Relaxed structures from a DFT study of NH3 adsorbed on diamond(100)-(2×1), with one H on each dimer atom

They can include metastable forms and reference structures, such as a clean host or a free molecule. Learned potentials proposed many of the starting structures, and made any amorphous part.

A slab (C128H35N), relaxed in r2SCAN+rVV10 with the first 64 atoms held:
164
Lattice="10.0616 0 0 0 10.0616 0 0 0 25" pbc="T T F"
H 0 0.053 5.001
H 2.515 0.054 5
H 5.031 0.055 5
H 7.546 0.054 5
H 0 2.539 5.028
H 2.516 2.54 5.028
H 5.031 2.541 5.029
H 7.546 2.54 5.028
H 0 5.085 5
H 2.516 5.085 5
H 5.031 5.085 5.001
H 7.546 5.085 5
H 0 7.57 5.028
H 2.517 7.57 5.029
H 5.031 7.57 5.028
H 7.545 7.57 5.029
C 0 0.473 6.012
C 2.515 0.473 6.011
C 5.031 0.474 6.012
C 7.546 0.473 6.011
C 0 2.096 6.029
C 2.515 2.097 6.029
C 5.031 2.097 6.03
C 7.546 2.097 6.029
C 0 5.504 6.012
C 2.515 5.504 6.012
C 5.031 5.504 6.012
C 7.546 5.504 6.012
C 0 7.127 6.03
C 2.516 7.127 6.03
C 5.031 7.127 6.029
C 7.546 7.127 6.03
C 1.258 0.11 6.818
C 3.773 0.11 6.818
C 6.288 0.11 6.818
C 8.804 0.11 6.818
C 1.258 2.446 6.843
C 3.773 2.446 6.844
C 6.289 2.446 6.844
C 8.804 2.446 6.843
C 1.258 5.141 6.818
C 3.773 5.141 6.819
C 6.288 5.141 6.819
C 8.804 5.141 6.818
C 1.258 7.477 6.843
C 3.774 7.477 6.843
C 6.288 7.477 6.843
C 8.804 7.477 6.843
C 1.258 3.808 7.638
C 3.773 3.808 7.638
C 6.289 3.808 7.638
C 8.804 3.808 7.638
C 1.258 8.839 7.638
C 3.773 8.839 7.638
C 6.288 8.839 7.638
C 8.804 8.839 7.638
C 1.258 1.258 7.823
C 3.773 1.258 7.823
C 6.288 1.258 7.823
C 8.804 1.258 7.823
C 1.258 6.289 7.823
C 3.773 6.289 7.824
C 6.288 6.289 7.824
C 8.804 6.289 7.823
C 0 3.808 8.563
C 2.515 3.808 8.563
C 5.031 3.808 8.563
C 7.546 3.809 8.563
C 0 8.839 8.563
C 2.515 8.839 8.563
C 5.031 8.839 8.563
C 7.546 8.839 8.563
C 0 1.261 8.675
C 2.515 1.261 8.675
C 5.031 1.261 8.675
C 7.546 1.261 8.675
C 0 6.292 8.675
C 2.515 6.292 8.675
C 5.031 6.292 8.675
C 7.546 6.292 8.675
C 0 2.556 9.457
C 2.515 2.556 9.457
C 5.031 2.556 9.457
C 7.546 2.556 9.457
C 0 7.587 9.457
C 2.515 7.587 9.457
C 5.031 7.587 9.457
C 7.546 7.587 9.456
C 0 0.008 9.569
C 2.515 0.008 9.569
C 5.031 0.008 9.569
C 7.546 0.008 9.569
C 0 5.039 9.569
C 2.515 5.039 9.569
C 5.031 5.039 9.569
C 7.546 5.039 9.569
C 1.258 2.558 10.308
C 3.773 2.558 10.308
C 6.288 2.558 10.308
C 8.804 2.558 10.308
C 1.258 7.589 10.308
C 3.773 7.589 10.308
C 6.289 7.589 10.308
C 8.804 7.589 10.308
C 1.258 0.009 10.494
C 3.773 0.009 10.494
C 6.288 0.009 10.494
C 8.804 0.009 10.494
C 1.258 5.04 10.494
C 3.773 5.039 10.494
C 6.289 5.039 10.494
C 8.804 5.04 10.494
C 1.258 1.371 11.289
C 3.773 1.371 11.289
C 6.288 1.371 11.289
C 8.804 1.371 11.289
C 1.258 3.707 11.313
C 3.773 3.707 11.313
C 6.288 3.707 11.313
C 8.804 3.707 11.313
C 1.258 6.401 11.289
C 3.773 6.402 11.288
C 6.288 6.402 11.288
C 8.804 6.402 11.289
C 1.258 8.738 11.313
C 3.773 8.738 11.313
C 6.288 8.738 11.313
C 8.804 8.738 11.313
C 0 1.722 12.102
C 2.515 1.722 12.102
C 5.031 1.722 12.103
C 7.546 1.722 12.103
C 0 3.344 12.12
C 2.515 3.344 12.12
C 5.031 3.345 12.12
C 7.546 3.345 12.12
C 5.03 6.75 12.103
C 0 6.752 12.102
C 2.516 6.752 12.102
C 7.546 6.75 12.102
C 0 8.375 12.119
C 2.515 8.375 12.119
C 5.03 8.374 12.119
C 7.546 8.374 12.118
H 0 1.281 13.105
H 2.515 1.281 13.105
H 5.031 1.282 13.106
H 7.546 1.282 13.105
H 0 3.764 13.131
H 2.516 3.764 13.131
H 5.032 3.765 13.131
H 7.544 3.765 13.131
H -0.001 6.31 13.104
H 2.516 6.309 13.104
H 5.033 6.303 13.101
H 7.546 6.302 13.101
H 0 8.795 13.131
H 2.515 8.795 13.131
H 5.03 8.8 13.128
H 7.549 8.803 13.127
H 6.478 7.514 14.832
H 4.955 7.398 15.37
N 5.899 7.064 15.533
H 6.185 7.438 16.43

A slab (C128H35N), relaxed in r2SCAN+rVV10 with the first 64 atoms held:
164
Lattice="10.0616 0 0 0 10.0616 0 0 0 25" pbc="T T F"
H 0 0.053 5.001
H 2.515 0.054 5
H 5.031 0.055 5
H 7.546 0.054 5
H 0 2.539 5.028
H 2.516 2.54 5.028
H 5.031 2.541 5.029
H 7.546 2.54 5.028
H 0 5.085 5
H 2.516 5.085 5
H 5.031 5.085 5.001
H 7.546 5.085 5
H 0 7.57 5.028
H 2.517 7.57 5.029
H 5.031 7.57 5.028
H 7.545 7.57 5.029
C 0 0.473 6.012
C 2.515 0.473 6.011
C 5.031 0.474 6.012
C 7.546 0.473 6.011
C 0 2.096 6.029
C 2.515 2.097 6.029
C 5.031 2.097 6.03
C 7.546 2.097 6.029
C 0 5.504 6.012
C 2.515 5.504 6.012
C 5.031 5.504 6.012
C 7.546 5.504 6.012
C 0 7.127 6.03
C 2.516 7.127 6.03
C 5.031 7.127 6.029
C 7.546 7.127 6.03
C 1.258 0.11 6.818
C 3.773 0.11 6.818
C 6.288 0.11 6.818
C 8.804 0.11 6.818
C 1.258 2.446 6.843
C 3.773 2.446 6.844
C 6.289 2.446 6.844
C 8.804 2.446 6.843
C 1.258 5.141 6.818
C 3.773 5.141 6.819
C 6.288 5.141 6.819
C 8.804 5.141 6.818
C 1.258 7.477 6.843
C 3.774 7.477 6.843
C 6.288 7.477 6.843
C 8.804 7.477 6.843
C 1.258 3.808 7.638
C 3.773 3.808 7.638
C 6.289 3.808 7.638
C 8.804 3.808 7.638
C 1.258 8.839 7.638
C 3.773 8.839 7.638
C 6.288 8.839 7.638
C 8.804 8.839 7.638
C 1.258 1.258 7.823
C 3.773 1.258 7.823
C 6.288 1.258 7.823
C 8.804 1.258 7.823
C 1.258 6.289 7.823
C 3.773 6.289 7.824
C 6.288 6.289 7.824
C 8.804 6.289 7.823
C 0 3.809 8.563
C 2.515 3.809 8.563
C 5.031 3.809 8.563
C 7.546 3.809 8.563
C 0 8.839 8.563
C 2.515 8.839 8.563
C 5.031 8.839 8.563
C 7.546 8.839 8.563
C 0 1.261 8.675
C 2.515 1.261 8.675
C 5.031 1.261 8.675
C 7.546 1.261 8.675
C 0 6.292 8.675
C 2.515 6.292 8.675
C 5.031 6.292 8.675
C 7.546 6.292 8.675
C 0 2.556 9.456
C 2.515 2.556 9.456
C 5.031 2.556 9.457
C 7.546 2.556 9.456
C 0 7.587 9.457
C 2.515 7.587 9.457
C 5.031 7.587 9.457
C 7.546 7.587 9.457
C 0 0.008 9.569
C 2.515 0.008 9.569
C 5.031 0.008 9.569
C 7.546 0.008 9.569
C 0 5.039 9.568
C 2.515 5.039 9.569
C 5.031 5.039 9.569
C 7.546 5.039 9.569
C 1.258 2.559 10.308
C 3.773 2.559 10.308
C 6.289 2.558 10.308
C 8.804 2.558 10.308
C 1.258 7.589 10.308
C 3.773 7.589 10.309
C 6.288 7.589 10.308
C 8.804 7.589 10.308
C 1.258 0.009 10.494
C 3.773 0.009 10.494
C 6.289 0.009 10.494
C 8.804 0.009 10.494
C 1.258 5.04 10.494
C 3.773 5.04 10.494
C 6.289 5.04 10.494
C 8.804 5.04 10.494
C 1.258 1.371 11.289
C 3.774 1.371 11.289
C 6.289 1.371 11.289
C 8.804 1.371 11.288
C 1.258 3.707 11.312
C 3.773 3.707 11.313
C 6.289 3.707 11.313
C 8.804 3.707 11.312
C 1.258 6.402 11.289
C 3.773 6.402 11.29
C 6.289 6.402 11.289
C 8.804 6.402 11.289
C 1.258 8.737 11.313
C 3.773 8.738 11.313
C 6.289 8.738 11.313
C 8.804 8.738 11.313
C 0 1.722 12.101
C 2.516 1.722 12.101
C 5.031 1.722 12.102
C 7.546 1.722 12.102
C 0 3.347 12.12
C 2.515 3.346 12.12
C 5.031 3.345 12.12
C 7.547 3.345 12.119
C 0 6.751 12.103
C 2.515 6.752 12.103
C 5.031 6.752 12.103
C 7.546 6.752 12.103
C 0 8.374 12.12
C 2.515 8.374 12.12
C 5.031 8.375 12.12
C 7.546 8.375 12.12
H 2.519 1.271 13.101
H 5.031 1.28 13.104
H 7.546 1.28 13.104
H 10.06 1.275 13.102
H 0.003 3.772 13.127
H 2.515 3.772 13.128
H 5.03 3.764 13.131
H 7.547 3.765 13.13
H 0.002 6.31 13.105
H 2.514 6.31 13.105
H 5.03 6.311 13.105
H 7.547 6.311 13.105
H 0 8.793 13.131
H 2.515 8.793 13.132
H 5.031 8.794 13.131
H 7.546 8.794 13.131
H 1.467 2.472 14.799
H 10.037 2.649 15.404
N 0.941 2.929 15.535
H 1.244 2.515 16.409

A slab (C128H35N), relaxed in r2SCAN+rVV10 with the first 64 atoms held:
164
Lattice="10.0616 0 0 0 10.0616 0 0 0 25" pbc="T T F"
H 0 0.053 5.001
H 2.515 0.054 5
H 5.031 0.055 5
H 7.546 0.054 5
H 0 2.539 5.028
H 2.516 2.54 5.028
H 5.031 2.541 5.029
H 7.546 2.54 5.028
H 0 5.085 5
H 2.516 5.085 5
H 5.031 5.085 5.001
H 7.546 5.085 5
H 0 7.57 5.028
H 2.517 7.57 5.029
H 5.031 7.57 5.028
H 7.545 7.57 5.029
C 0 0.473 6.012
C 2.515 0.473 6.011
C 5.031 0.474 6.012
C 7.546 0.473 6.011
C 0 2.096 6.029
C 2.515 2.097 6.029
C 5.031 2.097 6.03
C 7.546 2.097 6.029
C 0 5.504 6.012
C 2.515 5.504 6.012
C 5.031 5.504 6.012
C 7.546 5.504 6.012
C 0 7.127 6.03
C 2.516 7.127 6.03
C 5.031 7.127 6.029
C 7.546 7.127 6.03
C 1.258 0.11 6.818
C 3.773 0.11 6.818
C 6.288 0.11 6.818
C 8.804 0.11 6.818
C 1.258 2.446 6.843
C 3.773 2.446 6.844
C 6.289 2.446 6.844
C 8.804 2.446 6.843
C 1.258 5.141 6.818
C 3.773 5.141 6.819
C 6.288 5.141 6.819
C 8.804 5.141 6.818
C 1.258 7.477 6.843
C 3.774 7.477 6.843
C 6.288 7.477 6.843
C 8.804 7.477 6.843
C 1.258 3.808 7.638
C 3.773 3.808 7.638
C 6.289 3.808 7.638
C 8.804 3.808 7.638
C 1.258 8.839 7.638
C 3.773 8.839 7.638
C 6.288 8.839 7.638
C 8.804 8.839 7.638
C 1.258 1.258 7.823
C 3.773 1.258 7.823
C 6.288 1.258 7.823
C 8.804 1.258 7.823
C 1.258 6.289 7.823
C 3.773 6.289 7.824
C 6.288 6.289 7.824
C 8.804 6.289 7.823
C 0 3.809 8.563
C 2.515 3.809 8.563
C 5.031 3.808 8.563
C 7.546 3.809 8.563
C 0 8.839 8.563
C 2.515 8.839 8.563
C 5.031 8.839 8.563
C 7.546 8.839 8.563
C 0 1.261 8.675
C 2.515 1.261 8.675
C 5.031 1.261 8.675
C 7.546 1.261 8.675
C 0 6.292 8.675
C 2.515 6.292 8.675
C 5.031 6.292 8.675
C 7.546 6.292 8.675
C 0 2.556 9.456
C 2.516 2.556 9.457
C 5.031 2.556 9.457
C 7.546 2.555 9.456
C 0 7.587 9.457
C 2.515 7.587 9.457
C 5.031 7.587 9.457
C 7.546 7.587 9.457
C 0 0.008 9.569
C 2.515 0.008 9.569
C 5.031 0.008 9.569
C 7.546 0.008 9.569
C 0 5.039 9.568
C 2.515 5.039 9.569
C 5.031 5.039 9.569
C 7.546 5.039 9.569
C 1.258 2.558 10.308
C 3.773 2.558 10.308
C 6.289 2.558 10.308
C 8.804 2.558 10.308
C 1.258 7.589 10.308
C 3.773 7.589 10.309
C 6.289 7.589 10.308
C 8.804 7.589 10.308
C 1.258 0.009 10.494
C 3.773 0.009 10.494
C 6.288 0.009 10.494
C 8.804 0.009 10.494
C 1.258 5.04 10.494
C 3.773 5.04 10.494
C 6.289 5.04 10.494
C 8.804 5.04 10.494
C 1.257 1.371 11.289
C 3.774 1.371 11.289
C 6.289 1.371 11.289
C 8.804 1.371 11.289
C 1.257 3.707 11.312
C 3.774 3.707 11.314
C 6.289 3.707 11.312
C 8.803 3.707 11.313
C 1.257 6.402 11.289
C 3.774 6.401 11.289
C 6.289 6.402 11.288
C 8.803 6.402 11.289
C 1.257 8.738 11.313
C 3.774 8.738 11.314
C 6.289 8.737 11.313
C 8.804 8.738 11.313
C 0 1.721 12.102
C 2.515 1.721 12.102
C 5.031 1.722 12.103
C 7.546 1.722 12.103
C 0 3.344 12.119
C 2.515 3.343 12.117
C 5.032 3.345 12.121
C 7.546 3.345 12.12
C 0 6.752 12.102
C 2.515 6.752 12.101
C 5.032 6.75 12.104
C 7.546 6.752 12.103
C 0 8.375 12.119
C 2.515 8.375 12.119
C 5.031 8.374 12.12
C 7.546 8.374 12.12
H 0 1.28 13.104
H 2.515 1.281 13.105
H 5.032 1.281 13.105
H 7.546 1.281 13.105
H -0.001 3.764 13.13
H 2.508 3.761 13.13
H 5.039 3.767 13.131
H 7.543 3.765 13.131
H 0 6.311 13.105
H 2.511 6.311 13.104
H 5.04 6.307 13.103
H 7.542 6.311 13.105
H -0.001 8.794 13.131
H 2.515 8.795 13.131
H 5.032 8.794 13.131
H 7.546 8.793 13.131
H 3.601 4.829 14.797
N 4.184 5.365 15.43
H 3.872 6.327 15.354
H 3.949 5.058 16.367

A slab (C128H35N), relaxed in r2SCAN+rVV10 with the first 64 atoms held:
164
Lattice="10.0616 0 0 0 10.0616 0 0 0 25" pbc="T T F"
H 0 0.053 5.001
H 2.515 0.054 5
H 5.031 0.055 5
H 7.546 0.054 5
H 0 2.539 5.028
H 2.516 2.54 5.028
H 5.031 2.541 5.029
H 7.546 2.54 5.028
H 0 5.085 5
H 2.516 5.085 5
H 5.031 5.085 5.001
H 7.546 5.085 5
H 0 7.57 5.028
H 2.517 7.57 5.029
H 5.031 7.57 5.028
H 7.545 7.57 5.029
C 0 0.473 6.012
C 2.515 0.473 6.011
C 5.031 0.474 6.012
C 7.546 0.473 6.011
C 0 2.096 6.029
C 2.515 2.097 6.029
C 5.031 2.097 6.03
C 7.546 2.097 6.029
C 0 5.504 6.012
C 2.515 5.504 6.012
C 5.031 5.504 6.012
C 7.546 5.504 6.012
C 0 7.127 6.03
C 2.516 7.127 6.03
C 5.031 7.127 6.029
C 7.546 7.127 6.03
C 1.258 0.11 6.818
C 3.773 0.11 6.818
C 6.288 0.11 6.818
C 8.804 0.11 6.818
C 1.258 2.446 6.843
C 3.773 2.446 6.844
C 6.289 2.446 6.844
C 8.804 2.446 6.843
C 1.258 5.141 6.818
C 3.773 5.141 6.819
C 6.288 5.141 6.819
C 8.804 5.141 6.818
C 1.258 7.477 6.843
C 3.774 7.477 6.843
C 6.288 7.477 6.843
C 8.804 7.477 6.843
C 1.258 3.808 7.638
C 3.773 3.808 7.638
C 6.289 3.808 7.638
C 8.804 3.808 7.638
C 1.258 8.839 7.638
C 3.773 8.839 7.638
C 6.288 8.839 7.638
C 8.804 8.839 7.638
C 1.258 1.258 7.823
C 3.773 1.258 7.823
C 6.288 1.258 7.823
C 8.804 1.258 7.823
C 1.258 6.289 7.823
C 3.773 6.289 7.824
C 6.288 6.289 7.824
C 8.804 6.289 7.823
C 0 3.808 8.563
C 2.515 3.808 8.563
C 5.031 3.808 8.563
C 7.546 3.809 8.563
C 0 8.839 8.563
C 2.515 8.839 8.563
C 5.031 8.839 8.563
C 7.546 8.839 8.563
C 0 1.261 8.675
C 2.515 1.261 8.675
C 5.031 1.261 8.675
C 7.546 1.261 8.675
C 0 6.292 8.675
C 2.515 6.292 8.675
C 5.031 6.292 8.675
C 7.546 6.292 8.675
C 0 2.556 9.457
C 2.515 2.556 9.457
C 5.031 2.556 9.457
C 7.546 2.556 9.457
C 0 7.587 9.456
C 2.515 7.587 9.457
C 5.031 7.587 9.457
C 7.546 7.587 9.456
C 0 0.008 9.569
C 2.515 0.008 9.569
C 5.031 0.008 9.569
C 7.546 0.008 9.569
C 0 5.039 9.568
C 2.515 5.039 9.569
C 5.031 5.039 9.569
C 7.546 5.039 9.569
C 1.258 2.558 10.308
C 3.773 2.558 10.308
C 6.289 2.558 10.308
C 8.804 2.558 10.308
C 1.258 7.589 10.308
C 3.773 7.589 10.308
C 6.288 7.589 10.308
C 8.804 7.589 10.308
C 1.258 0.009 10.494
C 3.773 0.009 10.494
C 6.288 0.009 10.494
C 8.804 0.009 10.494
C 1.258 5.04 10.494
C 3.773 5.039 10.494
C 6.288 5.039 10.494
C 8.804 5.039 10.494
C 1.258 1.371 11.289
C 3.773 1.371 11.289
C 6.289 1.371 11.289
C 8.804 1.371 11.289
C 1.257 3.707 11.313
C 3.773 3.707 11.313
C 6.289 3.707 11.313
C 8.804 3.707 11.313
C 1.258 6.402 11.288
C 3.773 6.401 11.289
C 6.288 6.402 11.288
C 8.804 6.402 11.288
C 1.258 8.738 11.313
C 3.773 8.738 11.313
C 6.288 8.738 11.312
C 8.804 8.738 11.312
C 0 1.722 12.103
C 2.515 1.722 12.102
C 5.031 1.722 12.102
C 7.546 1.722 12.103
C 0 3.345 12.12
C 2.515 3.344 12.12
C 5.031 3.344 12.12
C 7.546 3.345 12.12
C 0 6.75 12.102
C 7.546 6.75 12.102
C 2.515 6.752 12.102
C 5.031 6.752 12.102
C 0 8.374 12.119
C 2.515 8.375 12.119
C 5.031 8.375 12.119
C 7.546 8.374 12.118
H 0 1.282 13.105
H 2.515 1.281 13.105
H 5.031 1.281 13.105
H 7.547 1.282 13.105
H 2.515 3.764 13.131
H 5.031 3.764 13.131
H 7.548 3.765 13.131
H 10.06 3.765 13.131
H 2.514 6.309 13.104
H 5.032 6.31 13.104
H 7.547 6.302 13.101
H 10.059 6.303 13.101
H 0.002 8.8 13.128
H 2.515 8.795 13.131
H 5.031 8.795 13.131
H 7.542 8.804 13.127
H 8.618 7.546 14.778
N 9.095 7.059 15.529
H 0.006 7.339 15.471
H 8.736 7.444 16.396
